Relaxed crystal structures

MgZn2Te3 (Cmc21), relaxed in r2SCAN:
{"group": "Cmc2_1", "cell": {"a": 13.216, "b": 7.627, "c": 7.213}, "sites": [["Mg", "4a", 0, 0.3303, 0], ["Zn", "8b", 0.169, 0.836, 0.0007], ["Te", "4a", 0, 0.319, 0.387], ["Te", "8b", 0.1735, 0.8395, 0.3693]]}

Ag2MgGeO4 (Pmn21), relaxed in r2SCAN:
{"group": "Pmn2_1", "cell": {"a": 6.297, "b": 6.414, "c": 5.426}, "sites": [["Ag", "4b", 0.2438, 0.3714, 0.98], ["Mg", "2a", 0.5, 0.862, 0.004], ["Ge", "2a", 0, 0.8534, 0.0068], ["O", "4b", 0.2332, 0.7191, 0.9193], ["O", "2a", 0, 0.0972, 0.8615], ["O", "2a", 0.5, 0.1262, 0.829]]}
